Relaxed structures from a DFT study of Ge on Ga's site in free-standing monolayer GaSe

They can include metastable forms and reference structures, such as a clean host or a free molecule. Learned potentials proposed many of the starting structures, and made any amorphous part.

A slab (Ga71GeSe72, charge -1), relaxed in r2SCAN+rVV10:
144
Lattice="22.5035 0 0 -11.2517 19.4886 0 0 0 21" pbc="T T F"
Se -0.01 2.299 7.678
Se -9.266 18.33 7.677
Se 3.764 2.173 7.82
Se 1.896 5.474 7.843
Se -5.563 18.394 7.843
Se 7.53 2.17 7.863
Se 11.28 2.165 7.921
Se -1.891 5.425 7.906
Se 5.644 5.436 7.863
Se 9.397 5.425 7.903
Se 13.142 5.412 7.937
Se -3.755 8.662 7.927
Se 0.001 8.684 7.897
Se 3.769 8.7 7.895
Se 7.515 8.686 7.92
Se 11.258 8.675 7.937
Se 15.003 8.662 7.944
Se -5.628 11.905 7.927
Se -1.869 11.913 7.919
Se 1.893 11.931 7.933
Se 5.646 11.951 7.947
Se -7.499 15.138 7.906
Se -3.731 15.147 7.897
Se 0.027 15.162 7.933
Se -1.833 18.402 7.895
Se 1.921 18.403 7.948
Se 15.028 2.157 7.96
Se 16.886 5.392 7.951
Se 9.382 11.936 7.96
Se 13.112 11.927 7.951
Se 3.79 15.181 7.986
Se 18.758 2.091 8.051
Se 7.561 15.229 8.103
Se 11.19 15.199 8.051
Se 5.718 18.421 8.103
Se 9.507 18.481 8.096
Ga 1.847 3.264 8.932
Ga -7.502 19.456 8.932
Ga 7.527 0 9.027
Ga 0.357 0.205 9.011
Ga -1.823 3.236 9.042
Ga 5.631 3.251 8.995
Ga 0.008 6.503 9.032
Ga 3.764 6.519 9.027
Ga -5.616 16.243 9.032
Ga -9.361 16.292 9.041
Ga 15.031 0.003 9.15
Ga 13.149 3.243 9.099
Ga 16.895 3.233 9.144
Ga 9.388 3.25 9.05
Ga -3.745 6.495 9.091
Ga 7.509 6.505 9.05
Ga 11.262 6.502 9.082
Ga 15.016 6.491 9.1
Ga -5.621 9.747 9.093
Ga -1.873 9.746 9.073
Ga 1.882 9.753 9.064
Ga 5.636 9.772 9.077
Ga 9.383 9.766 9.098
Ga 13.129 9.758 9.1
Ga -7.499 12.997 9.091
Ga -3.748 12.993 9.074
Ga 0.006 12.996 9.085
Ga 3.765 13.007 9.117
Ga 7.518 13.015 9.149
Ga 11.248 13.014 9.143
Ga -1.865 16.242 9.065
Ga 1.895 16.245 9.118
Ga 0.029 19.483 9.077
Ga 5.641 16.249 9.223
Ga 9.411 16.376 9.33
Ga 7.636 19.45 9.33
Ga 1.84 3.203 11.365
Ga 5.621 3.245 11.423
Ge 11.051 19.375 11.44
Ga -7.559 19.48 11.366
Ga 7.485 0.001 11.456
Ga -1.849 3.211 11.483
Ga 9.372 3.248 11.482
Ga 13.136 3.244 11.53
Ga -3.744 6.482 11.521
Ga 0.008 6.482 11.463
Ga 3.743 6.482 11.456
Ga 7.499 6.492 11.481
Ga 11.255 6.498 11.513
Ga 15.013 6.491 11.532
Ga -5.623 9.746 11.524
Ga -1.876 9.737 11.505
Ga 1.87 9.73 11.496
Ga 5.61 9.73 11.507
Ga 9.377 9.753 11.53
Ga 13.128 9.756 11.532
Ga -7.511 13.005 11.521
Ga -3.758 12.995 11.505
Ga -0.011 12.986 11.515
Ga -1.89 16.243 11.497
Ga -9.396 16.282 11.482
Ga -5.634 16.255 11.463
Ga -0.02 19.482 11.508
Ga 16.89 3.224 11.571
Ga 3.738 12.981 11.55
Ga 7.472 12.962 11.572
Ga 11.237 13.014 11.571
Ga 1.859 16.235 11.55
Ga 3.71 19.478 11.573
Ga 5.598 16.224 11.651
Ga 9.298 16.356 11.797
Ga 7.563 19.362 11.797
Se 3.733 2.155 12.528
Se 0.038 2.118 12.595
Se 7.482 2.168 12.613
Se -1.849 5.393 12.638
Se 1.879 5.372 12.582
Se 5.619 5.395 12.612
Se 9.369 5.409 12.649
Se -0.001 8.64 12.646
Se 3.738 8.629 12.647
Se -7.507 15.192 12.637
Se -3.77 15.168 12.647
Se -5.661 18.43 12.582
Se -1.91 18.411 12.648
Se -9.402 18.463 12.594
Se 11.234 2.166 12.659
Se 14.987 2.17 12.723
Se 18.787 2.184 12.716
Se 13.124 5.417 12.681
Se 16.885 5.416 12.7
Se 7.493 8.646 12.659
Se -3.744 8.657 12.674
Se 11.253 8.657 12.681
Se 15.005 8.663 12.683
Se -5.627 11.918 12.674
Se -1.888 11.902 12.666
Se 1.851 11.884 12.676
Se 5.591 11.858 12.708
Se 9.372 11.894 12.722
Se 13.133 11.914 12.7
Se -0.035 15.15 12.676
Se 3.691 15.123 12.746
Se 11.285 15.177 12.716
Se 1.813 18.401 12.708
Se 7.436 15.058 12.786
Se 5.508 18.399 12.786
Se 8.991 18.182 13.323

A slab (Ga71GeSe72, charge -1), relaxed in HSE06:
144
Lattice="22.6561 0 0 -11.328 19.6207 0 0 0 21" pbc="T T F"
Se -0.006 2.303 7.681
Se -9.336 18.464 7.678
Se 3.791 2.189 7.803
Se 7.58 2.184 7.845
Se 1.906 5.506 7.828
Se 5.681 5.472 7.845
Se -5.608 18.52 7.829
Se 11.355 2.18 7.896
Se 15.13 2.171 7.937
Se 13.231 5.449 7.915
Se 17 5.426 7.932
Se -1.903 5.457 7.89
Se 9.46 5.461 7.881
Se -3.783 8.718 7.908
Se -0.003 8.738 7.878
Se 7.565 8.744 7.897
Se 11.334 8.733 7.915
Se 15.103 8.72 7.924
Se 3.79 8.755 7.871
Se -5.67 11.985 7.908
Se -1.887 11.991 7.897
Se 1.9 12.007 7.907
Se 5.68 12.026 7.919
Se 9.445 12.017 7.937
Se 13.199 12.008 7.932
Se -7.554 15.244 7.89
Se -3.762 15.25 7.878
Se 0.02 15.262 7.907
Se -1.851 18.526 7.871
Se 1.927 18.526 7.918
Se 18.888 2.103 8.031
Se 3.809 15.28 7.956
Se 11.265 15.305 8.032
Se 7.607 15.328 8.073
Se 5.75 18.544 8.073
Se 9.557 18.598 8.072
Ga 1.866 3.285 8.916
Ga -7.552 19.594 8.916
Ga 7.577 0 9.001
Ga 0.328 0.189 9.008
Ga -1.838 3.256 9.025
Ga 5.669 3.273 8.972
Ga 9.452 3.272 9.022
Ga 0.005 6.544 9.011
Ga 7.56 6.549 9.023
Ga 3.789 6.562 9.001
Ga -1.888 9.811 9.047
Ga 1.892 9.816 9.035
Ga 5.671 9.835 9.045
Ga -3.776 13.08 9.046
Ga -9.428 16.402 9.025
Ga -5.658 16.354 9.01
Ga -1.881 16.351 9.035
Ga 0.025 19.615 9.045
Ga 15.127 -0.001 9.113
Ga 13.238 3.264 9.068
Ga 17.01 3.251 9.117
Ga -3.771 6.537 9.066
Ga 11.339 6.546 9.054
Ga 15.117 6.533 9.074
Ga -5.662 9.812 9.067
Ga 9.446 9.832 9.068
Ga 13.217 9.824 9.074
Ga -7.553 13.086 9.066
Ga 0.002 13.082 9.053
Ga 3.786 13.092 9.082
Ga 7.563 13.101 9.114
Ga 11.321 13.105 9.117
Ga 1.903 16.353 9.081
Ga 5.675 16.357 9.185
Ga 9.465 16.48 9.301
Ga 7.677 19.578 9.301
Ga 3.733 -0.001 11.374
Ga 1.866 3.235 11.374
Ga 5.663 3.269 11.425
Ga 7.542 0.001 11.455
Ga -1.86 3.231 11.49
Ga 9.438 3.27 11.478
Ga 13.225 3.266 11.524
Ga -3.769 6.524 11.521
Ga 0.008 6.525 11.467
Ga 3.771 6.531 11.456
Ga 7.551 6.538 11.478
Ga 11.332 6.542 11.509
Ga 15.115 6.534 11.53
Ga -5.662 9.811 11.523
Ga -1.891 9.802 11.503
Ga 1.881 9.795 11.492
Ga 5.647 9.796 11.501
Ga 9.44 9.819 11.525
Ga 13.216 9.822 11.53
Ga -3.785 13.083 11.503
Ga -0.014 13.072 11.509
Ga 3.759 13.066 11.539
Ga 15.094 13.094 11.521
Ga 1.867 16.343 11.539
Ga -9.46 16.395 11.49
Ga -5.674 16.366 11.466
Ga -1.905 16.352 11.492
Ge 11.146 19.514 11.481
Ga -0.021 19.613 11.5
Ga 17.007 3.243 11.569
Ga 7.516 13.046 11.562
Ga 11.312 13.106 11.569
Ga 5.63 16.331 11.638
Ga 3.729 19.607 11.561
Ga 9.349 16.462 11.792
Ga 7.604 19.486 11.791
Se 3.767 2.175 12.533
Se 0.053 2.15 12.597
Se 7.538 2.183 12.605
Se 11.312 2.18 12.647
Se -1.863 5.43 12.635
Se 1.897 5.418 12.58
Se 5.66 5.436 12.605
Se 9.434 5.446 12.639
Se -0.002 8.7 12.638
Se 3.763 8.692 12.638
Se 7.543 8.706 12.647
Se -7.557 15.293 12.634
Se -3.795 15.269 12.638
Se -1.919 18.534 12.638
Se -9.439 18.59 12.6
Se -5.687 18.555 12.579
Se 15.087 2.18 12.707
Se 18.913 2.192 12.71
Se 13.212 5.452 12.67
Se 16.999 5.45 12.691
Se -3.771 8.715 12.666
Se 11.328 8.716 12.671
Se 15.106 8.721 12.675
Se 5.624 11.937 12.693
Se -5.667 11.998 12.666
Se -1.902 11.983 12.656
Se 1.861 11.964 12.662
Se 9.432 11.975 12.708
Se 13.22 11.996 12.691
Se 3.711 15.223 12.726
Se -0.037 15.251 12.662
Se 11.355 15.283 12.71
Se 1.822 18.523 12.693
Se 7.476 15.153 12.768
Se 5.533 18.519 12.767
Se 9.009 18.282 13.322

A slab (Ga71GeSe72, charge -2, net moment 1 μB), relaxed in r2SCAN+rVV10:
144
Lattice="22.5035 0 0 -11.2517 19.4886 0 0 0 21" pbc="T T F"
Se -9.244 18.331 7.604
Se 9.366 11.893 7.839
Se 13.132 11.89 7.832
Se -7.467 15.117 7.814
Se 11.237 15.15 7.822
Se 9.322 18.367 7.753
Se -0.018 2.116 7.939
Se 7.477 2.169 7.901
Se 11.254 2.165 7.896
Se 15.031 2.168 7.915
Se 5.603 5.398 7.903
Se 9.367 5.404 7.888
Se 13.134 5.402 7.893
Se 16.895 5.394 7.911
Se -3.729 8.638 7.89
Se -0.001 8.633 7.926
Se 3.736 8.649 7.892
Se 7.486 8.644 7.879
Se 11.249 8.644 7.864
Se 15.014 8.641 7.878
Se -5.606 11.884 7.85
Se -1.863 11.893 7.885
Se 1.874 11.898 7.891
Se 5.615 11.897 7.864
Se -3.728 15.148 7.853
Se 7.487 15.14 7.857
Se 0.011 15.158 7.879
Se 3.752 15.159 7.878
Se -5.604 18.413 7.856
Se -1.862 18.411 7.88
Se 1.891 18.412 7.892
Se 5.645 18.42 7.907
Se 3.682 2.184 7.978
Se 18.822 2.186 8.045
Se 1.854 5.391 7.99
Se -1.852 5.339 8.068
Ga -9.356 16.27 8.908
Ga 11.347 19.265 8.932
Ga 9.361 3.238 9.049
Ga 7.476 6.478 9.047
Ga 11.248 6.484 9.037
Ga -5.605 9.729 9.029
Ga 5.608 9.737 9.037
Ga 9.367 9.738 9.015
Ga 13.129 9.738 9.011
Ga -7.491 12.977 8.991
Ga -3.744 12.985 9.018
Ga 0.005 12.99 9.04
Ga 3.753 12.991 9.034
Ga 7.495 12.986 9.014
Ga 11.251 12.993 8.979
Ga -5.62 16.241 8.989
Ga -1.87 16.241 9.028
Ga 1.886 16.243 9.041
Ga 5.638 16.243 9.038
Ga 9.367 16.271 9.003
Ga -7.561 19.452 9.007
Ga -3.756 19.481 9.041
Ga 0.01 19.484 9.047
Ga 15.026 -0.002 9.067
Ga 5.584 3.237 9.083
Ga 13.142 3.237 9.056
Ga 16.903 3.243 9.114
Ga -3.745 6.484 9.097
Ga 3.734 6.489 9.096
Ga 15.02 6.479 9.052
Ga -1.866 9.728 9.066
Ga 1.871 9.729 9.067
Ga 7.566 19.457 9.093
Ga 1.773 3.201 9.233
Ga 0.013 6.489 9.169
Ga -1.761 3.156 9.303
Ge 0.334 0.453 11.273
Ga -9.401 16.297 11.345
Ga 9.367 9.748 11.446
Ga 13.123 9.751 11.442
Ga -7.51 13.008 11.42
Ga -3.752 12.997 11.449
Ga 7.502 13.013 11.442
Ga 11.244 13.007 11.407
Ga -5.629 16.24 11.421
Ga 9.389 16.362 11.441
Ga -7.548 19.454 11.444
Ga 5.568 3.24 11.512
Ga 9.357 3.238 11.48
Ga 13.135 3.239 11.488
Ga 16.905 3.247 11.539
Ga -3.765 6.547 11.517
Ga 3.7 6.497 11.523
Ga 7.472 6.481 11.479
Ga 11.244 6.49 11.467
Ga 15.011 6.489 11.484
Ga -1.867 9.746 11.499
Ga 1.876 9.746 11.502
Ga -5.627 9.768 11.459
Ga 5.613 9.756 11.467
Ga 0.003 13.001 11.471
Ga 3.758 13.001 11.466
Ga -1.878 16.245 11.46
Ga 1.886 16.246 11.473
Ga 5.648 16.249 11.471
Ga -3.764 19.483 11.471
Ga 0.006 19.484 11.478
Ga 3.778 19.485 11.497
Ga 7.606 19.45 11.532
Ga 0.045 6.482 11.599
Ga 1.619 2.862 11.662
Ga -1.735 3.232 11.785
Se -7.529 15.175 12.539
Se 11.263 15.169 12.524
Se 7.49 2.157 12.637
Se 11.245 2.163 12.633
Se 9.371 5.412 12.628
Se 13.118 5.417 12.631
Se 7.501 8.666 12.612
Se 11.248 8.667 12.604
Se 14.994 8.677 12.609
Se -5.644 11.938 12.602
Se -1.881 11.933 12.625
Se 1.881 11.934 12.63
Se 5.638 11.924 12.616
Se 9.383 11.916 12.588
Se 13.118 11.921 12.579
Se -3.758 15.158 12.6
Se -0.001 15.169 12.622
Se 3.759 15.162 12.623
Se 7.53 15.162 12.589
Se -9.42 18.386 12.567
Se -5.62 18.373 12.601
Se -1.874 18.403 12.625
Se 1.878 18.405 12.637
Se 5.641 18.398 12.638
Se 3.756 2.088 12.669
Se 18.736 2.139 12.696
Se 14.993 2.163 12.663
Se 1.916 5.413 12.68
Se 5.619 5.416 12.657
Se 16.863 5.434 12.677
Se -1.937 5.531 12.707
Se -3.779 8.726 12.658
Se 0.002 8.708 12.685
Se 3.767 8.698 12.653
Se 9.442 18.415 12.655
Se -0.064 2.698 13.396

A slab (Ga71GeSe72, charge +1), relaxed in HSE06:
144
Lattice="22.6561 0 0 -11.328 19.6207 0 0 0 21" pbc="T T F"
Se 0 2.204 8.144
Se 3.793 2.19 8.095
Se 7.56 2.181 8.131
Se 11.328 2.18 8.134
Se 15.096 2.181 8.131
Se 18.863 2.19 8.094
Se -1.891 5.46 8.117
Se 1.891 5.46 8.117
Se 5.669 5.457 8.131
Se 9.442 5.451 8.135
Se 13.214 5.451 8.135
Se 16.987 5.457 8.131
Se -3.777 8.723 8.136
Se 0 8.723 8.132
Se 3.778 8.723 8.136
Se 7.552 8.72 8.135
Se 11.328 8.719 8.135
Se 15.104 8.72 8.135
Se -5.663 11.988 8.136
Se -1.887 11.991 8.136
Se 1.888 11.991 8.136
Se 5.663 11.988 8.136
Se 9.437 11.983 8.132
Se 13.219 11.983 8.132
Se 11.328 15.241 8.095
Se -7.544 15.252 8.117
Se -3.773 15.259 8.133
Se 0 15.26 8.136
Se 3.773 15.259 8.133
Se 7.544 15.252 8.117
Se -9.418 18.519 8.145
Se -5.653 18.528 8.117
Se -1.885 18.53 8.136
Se 1.885 18.53 8.136
Se 5.653 18.528 8.117
Se 9.419 18.519 8.145
Ga 0 0 9.136
Ga 3.819 0.026 9.257
Ga 7.562 0.003 9.284
Ga 11.328 0.004 9.292
Ga 15.095 0.003 9.284
Ga 18.838 0.026 9.257
Ga 1.931 3.292 9.257
Ga 5.68 3.28 9.276
Ga 9.447 3.275 9.29
Ga 13.209 3.275 9.29
Ga 16.976 3.28 9.276
Ga 20.725 3.292 9.256
Ga 0 6.547 9.277
Ga 3.784 6.547 9.283
Ga 7.56 6.544 9.29
Ga 11.328 6.54 9.292
Ga 15.097 6.544 9.29
Ga 18.873 6.547 9.283
Ga -1.889 9.813 9.29
Ga 1.889 9.813 9.29
Ga 5.667 9.808 9.292
Ga 9.441 9.802 9.291
Ga 13.216 9.802 9.291
Ga 16.989 9.808 9.292
Ga -3.774 13.078 9.29
Ga 0 13.08 9.292
Ga 3.774 13.078 9.29
Ga 7.55 13.071 9.285
Ga 11.328 13.062 9.278
Ga 15.106 13.071 9.285
Ga -5.658 16.347 9.278
Ga -1.885 16.35 9.29
Ga 1.885 16.35 9.29
Ga 5.658 16.347 9.278
Ga 9.442 16.302 9.256
Ga 13.215 16.302 9.256
Ge 0 0.001 11.651
Ga 3.823 0.04 11.706
Ga 7.557 0.005 11.743
Ga 11.328 0.004 11.749
Ga 15.1 0.005 11.743
Ga 18.833 0.04 11.706
Ga 1.946 3.29 11.706
Ga 5.683 3.282 11.736
Ga 9.447 3.275 11.747
Ga 13.209 3.275 11.747
Ga 16.973 3.282 11.736
Ga 20.71 3.29 11.706
Ga 0 6.542 11.733
Ga 3.783 6.542 11.742
Ga 7.559 6.544 11.747
Ga 11.328 6.54 11.749
Ga 15.097 6.544 11.747
Ga 18.873 6.542 11.742
Ga -1.888 9.811 11.746
Ga 1.888 9.811 11.746
Ga 5.668 9.809 11.749
Ga 9.441 9.802 11.747
Ga 13.216 9.802 11.747
Ga 16.989 9.809 11.749
Ga -3.776 13.08 11.747
Ga 0 13.08 11.749
Ga 3.776 13.08 11.747
Ga 7.554 13.075 11.744
Ga 11.328 13.059 11.738
Ga 15.102 13.075 11.744
Ga -5.662 16.35 11.734
Ga 5.662 16.35 11.734
Ga 9.452 16.29 11.706
Ga 13.204 16.29 11.706
Ga -1.887 16.351 11.747
Ga 1.887 16.351 11.747
Se 0 2.129 12.802
Se -9.484 18.556 12.802
Se 9.484 18.557 12.802
Se 3.784 2.185 12.898
Se 7.552 2.182 12.897
Se 11.328 2.181 12.905
Se 15.104 2.182 12.897
Se 18.872 2.185 12.898
Se -1.88 5.433 12.891
Se 1.881 5.433 12.891
Se 5.666 5.45 12.898
Se 9.44 5.45 12.904
Se 13.216 5.45 12.904
Se 16.991 5.45 12.897
Se -3.774 8.715 12.9
Se 0 8.711 12.897
Se 3.775 8.715 12.9
Se 7.553 8.72 12.906
Se 11.328 8.72 12.905
Se 15.103 8.72 12.906
Se -5.667 11.994 12.901
Se -1.889 11.989 12.902
Se 1.889 11.989 12.902
Se 5.668 11.994 12.901
Se 9.441 11.99 12.898
Se 13.215 11.99 12.898
Se -7.563 15.276 12.893
Se -3.784 15.265 12.897
Se 0 15.262 12.902
Se 3.784 15.265 12.897
Se 7.563 15.276 12.893
Se 11.328 15.252 12.899
Se -5.682 18.532 12.893
Se -1.893 18.532 12.9
Se 1.893 18.532 12.9
Se 5.682 18.532 12.893

A slab (Ga71GeSe72, net moment 1 μB), relaxed in HSE06:
144
Lattice="22.6561 0 0 -11.328 19.6207 0 0 0 21" pbc="T T F"
Se -0.005 2.258 7.937
Se -9.375 18.487 7.937
Se 3.789 2.187 7.99
Se 7.568 2.183 8.021
Se 11.34 2.18 8.046
Se -1.896 5.459 8.039
Se 1.899 5.48 8.01
Se 5.674 5.462 8.021
Se 9.45 5.456 8.039
Se -0.001 8.73 8.037
Se 3.784 8.738 8.035
Se 7.559 8.731 8.046
Se -1.886 11.991 8.047
Se -7.548 15.249 8.039
Se -3.767 15.255 8.037
Se -5.633 18.525 8.01
Se -1.869 18.529 8.035
Se 15.112 2.177 8.063
Se 18.876 2.153 8.09
Se 16.994 5.444 8.06
Se 13.222 5.451 8.055
Se -3.779 8.722 8.052
Se 11.331 8.725 8.055
Se 15.105 8.721 8.059
Se -5.664 11.987 8.052
Se 1.894 11.998 8.051
Se 5.671 12.006 8.057
Se 9.442 11.999 8.063
Se 13.211 11.995 8.06
Se 0.01 15.261 8.051
Se 3.79 15.269 8.071
Se 7.574 15.287 8.112
Se 11.303 15.27 8.09
Se 1.905 18.529 8.057
Se 5.698 18.536 8.112
Se 9.487 18.557 8.127
Ga 0.146 0.085 9.098
Ga 1.892 3.284 9.125
Ga -7.538 19.617 9.125
Ga 7.568 0.002 9.176
Ga 11.339 -0.001 9.198
Ga 15.111 0.002 9.225
Ga -1.881 3.276 9.178
Ga 5.673 3.275 9.16
Ga 9.448 3.273 9.188
Ga 13.222 3.27 9.208
Ga 16.992 3.268 9.224
Ga -3.777 6.543 9.206
Ga 0.004 6.546 9.178
Ga 7.559 6.545 9.188
Ga 11.333 6.543 9.203
Ga 15.107 6.539 9.211
Ga 3.786 6.553 9.176
Ga -5.663 9.811 9.209
Ga -1.888 9.812 9.199
Ga 1.891 9.814 9.194
Ga 5.669 9.82 9.199
Ga 9.443 9.816 9.208
Ga 13.217 9.813 9.211
Ga -7.55 13.078 9.206
Ga -3.774 13.08 9.199
Ga 0.002 13.082 9.203
Ga 3.78 13.085 9.214
Ga 7.557 13.086 9.225
Ga 11.326 13.081 9.224
Ga -9.432 16.354 9.178
Ga -5.657 16.351 9.178
Ga -1.883 16.351 9.194
Ga 1.894 16.352 9.213
Ga 5.668 16.353 9.251
Ga 9.452 16.385 9.292
Ga 7.588 19.614 9.292
Ga 3.774 0.016 11.579
Ga 7.551 0.003 11.632
Ga 1.901 3.26 11.579
Ga 5.673 3.275 11.616
Ga 9.442 3.273 11.644
Ga 20.763 3.26 11.636
Ga 0.005 6.535 11.634
Ga 3.778 6.537 11.632
Ga 7.555 6.541 11.644
Ga -5.666 16.358 11.634
Ga 13.205 16.351 11.636
Ga 11.318 -0.001 11.655
Ga 13.216 3.271 11.665
Ga 16.989 3.265 11.679
Ga 11.33 6.541 11.659
Ga 15.106 6.539 11.668
Ga 18.881 6.535 11.662
Ga -5.664 9.81 11.666
Ga -1.889 9.807 11.656
Ga 1.886 9.804 11.65
Ga 5.658 9.802 11.655
Ga 9.441 9.81 11.665
Ga 13.216 9.812 11.668
Ga -3.779 13.082 11.656
Ga -0.006 13.077 11.659
Ga 3.768 13.073 11.67
Ga 7.537 13.06 11.68
Ga 11.322 13.08 11.68
Ga 15.1 13.084 11.663
Ga 1.877 16.348 11.67
Ga 5.645 16.34 11.707
Ga -1.895 16.352 11.65
Ga 3.751 19.618 11.679
Ge 11.237 19.568 11.653
Ga 9.396 16.363 11.758
Ga 7.541 19.576 11.758
Se 3.776 2.18 12.75
Se 0.029 2.164 12.764
Se 7.547 2.183 12.784
Se 11.321 2.181 12.806
Se 15.096 2.181 12.83
Se 18.89 2.186 12.828
Se -1.874 5.435 12.795
Se 1.891 5.429 12.769
Se 5.664 5.444 12.784
Se 9.438 5.449 12.802
Se 13.215 5.451 12.817
Se 16.994 5.451 12.823
Se -3.773 8.716 12.814
Se 0 8.708 12.8
Se 3.771 8.706 12.801
Se 7.549 8.714 12.806
Se 11.328 8.718 12.817
Se 15.105 8.721 12.819
Se -5.666 11.995 12.814
Se -1.894 11.987 12.81
Se 1.877 11.978 12.812
Se 5.648 11.968 12.824
Se 9.437 11.983 12.83
Se 13.218 11.992 12.824
Se 3.75 15.245 12.837
Se -7.558 15.281 12.795
Se -3.787 15.267 12.8
Se -0.016 15.257 12.812
Se 11.339 15.266 12.828
Se -5.68 18.544 12.769
Se -1.903 18.533 12.801
Se 1.86 18.528 12.824
Se -9.439 18.564 12.764
Se 7.518 15.216 12.857
Se 5.608 18.523 12.857
Se 9.264 18.429 13.063

A slab (Ga71GeSe72, net moment 1 μB), relaxed in HSE06:
144
Lattice="22.6561 0 0 -11.328 19.6207 0 0 0 21" pbc="T T F"
Se 0 2.198 8.093
Se 3.773 2.181 8.099
Se 7.552 2.182 8.082
Se 11.33 2.181 8.082
Se 15.107 2.181 8.088
Se 18.886 2.177 8.11
Se -1.888 5.449 8.096
Se 5.665 5.45 8.082
Se 13.217 5.449 8.082
Se 16.993 5.447 8.088
Se 1.889 5.452 8.092
Se 9.442 5.45 8.079
Se -3.776 8.72 8.08
Se 0 8.718 8.085
Se 3.776 8.722 8.077
Se 7.553 8.72 8.079
Se 11.329 8.719 8.079
Se 15.104 8.718 8.081
Se -5.663 11.988 8.077
Se -1.888 11.99 8.079
Se 1.888 11.99 8.079
Se 5.663 11.989 8.076
Se 9.441 11.99 8.082
Se 13.215 11.989 8.082
Se -7.55 15.256 8.085
Se -3.776 15.261 8.081
Se 0.001 15.261 8.079
Se 3.778 15.262 8.085
Se 7.551 15.258 8.091
Se 11.326 15.263 8.098
Se -9.413 18.515 8.067
Se -5.659 18.532 8.086
Se -1.885 18.531 8.078
Se 1.889 18.531 8.08
Se 5.665 18.532 8.096
Se 9.423 18.52 8.091
Ga 7.559 0.001 9.236
Ga 11.329 0 9.233
Ga 15.099 0.001 9.241
Ga 5.668 3.273 9.24
Ga 9.442 3.271 9.234
Ga 13.217 3.271 9.236
Ga 16.99 3.271 9.248
Ga -3.779 6.544 9.241
Ga 0.001 6.542 9.245
Ga 3.781 6.546 9.237
Ga 7.554 6.54 9.232
Ga 11.329 6.54 9.234
Ga 15.104 6.539 9.236
Ga -5.663 9.81 9.233
Ga -1.889 9.81 9.234
Ga 1.89 9.811 9.233
Ga 5.664 9.81 9.23
Ga 9.441 9.809 9.232
Ga 13.216 9.808 9.233
Ga -7.55 13.074 9.236
Ga -3.777 13.079 9.232
Ga 0 13.081 9.231
Ga 3.777 13.079 9.233
Ga 7.55 13.074 9.236
Ga 11.328 13.075 9.24
Ga -9.434 16.348 9.239
Ga -5.663 16.35 9.236
Ga 5.663 16.349 9.244
Ga 9.434 16.347 9.25
Ga -1.887 16.352 9.232
Ga 1.887 16.352 9.234
Ga -11.313 19.611 9.218
Ga -7.547 19.617 9.239
Ga -1.885 3.275 9.258
Ga 1.889 3.277 9.251
Ga 7.549 19.616 9.257
Ga 3.797 -0.001 11.695
Ga 7.564 0.001 11.692
Ga 11.327 0 11.689
Ga 15.089 -0.001 11.698
Ga -1.893 3.297 11.715
Ga 1.898 3.299 11.707
Ga 5.67 3.274 11.696
Ga 9.442 3.272 11.69
Ga 13.216 3.271 11.693
Ga 16.989 3.272 11.704
Ga 0.001 6.548 11.701
Ga 7.555 6.541 11.689
Ga 11.329 6.54 11.69
Ga 15.103 6.54 11.692
Ga -3.783 6.554 11.698
Ga 3.785 6.556 11.693
Ga -5.664 9.812 11.689
Ga -1.89 9.814 11.69
Ga 1.89 9.813 11.689
Ga 5.664 9.81 11.686
Ga 9.441 9.807 11.689
Ga 13.216 9.808 11.689
Ga -7.547 13.07 11.692
Ga -3.776 13.079 11.688
Ga -0.001 13.081 11.687
Ga 3.775 13.078 11.689
Ga 7.543 13.065 11.693
Ga 11.328 13.073 11.696
Ga -9.429 16.333 11.695
Ga -5.662 16.349 11.693
Ga 5.659 16.346 11.7
Ga 9.421 16.327 11.706
Ga -1.887 16.352 11.688
Ga 1.884 16.351 11.69
Ga 7.527 19.612 11.714
Ge 22.641 0.01 11.836
Se 3.781 2.182 12.849
Se 7.557 2.182 12.846
Se 11.328 2.18 12.843
Se 5.669 5.455 12.846
Se 9.442 5.451 12.843
Se 13.215 5.451 12.845
Se -3.779 8.732 12.848
Se 0 8.73 12.845
Se 3.78 8.731 12.846
Se 7.552 8.72 12.84
Se 11.328 8.719 12.843
Se 15.104 8.721 12.843
Se -5.66 11.987 12.845
Se -1.888 11.993 12.842
Se 1.886 11.992 12.842
Se 5.657 11.982 12.846
Se 9.439 11.984 12.845
Se 13.217 11.985 12.846
Se -7.544 15.246 12.846
Se -3.774 15.259 12.842
Se -0.002 15.259 12.842
Se 3.769 15.256 12.845
Se 11.329 15.255 12.848
Se -5.647 18.531 12.846
Se -1.882 18.529 12.846
Se 1.877 18.528 12.848
Se 15.099 2.181 12.851
Se 18.879 2.18 12.858
Se 0.008 2.314 12.933
Se -1.898 5.476 12.857
Se 1.903 5.477 12.853
Se 16.989 5.455 12.851
Se 7.537 15.236 12.853
Se -9.354 18.481 12.902
Se 5.638 18.527 12.857
Se 9.331 18.459 12.931
